Relaxed crystal structures

Li2GeTe3 (Cmc21), relaxed in r2SCAN:
{"group": "Cmc2_1", "cell": {"a": 13.406, "b": 7.731, "c": 7.132}, "sites": [["Li", "8b", 0.1659, 0.1508, 0], ["Ge", "4a", 0, 0.3387, 0.4845], ["Te", "4a", 0, 0.3387, 0.862], ["Te", "8b", 0.1599, 0.1892, 0.3824]]}

K2ZrSe3 (Cmc21), relaxed in r2SCAN:
{"group": "Cmc2_1", "cell": {"a": 12.774, "b": 8.581, "c": 7.189}, "sites": [["K", "8b", 0.1606, 0.1619, 0], ["Zr", "4a", 0, 0.4102, 0.458], ["Se", "4a", 0, 0.1281, 0.3915], ["Se", "8b", 0.1413, 0.4757, 0.725]]}

Hg2ZnS3 (Cmc21), relaxed in r2SCAN:
{"group": "Cmc2_1", "cell": {"a": 12.163, "b": 7.035, "c": 6.626}, "sites": [["Hg", "8b", 0.1621, 0.1712, 0], ["Zn", "4a", 0, 0.3397, 0.4985], ["S", "4a", 0, 0.3579, 0.8524], ["S", "8b", 0.1558, 0.1774, 0.3876]]}
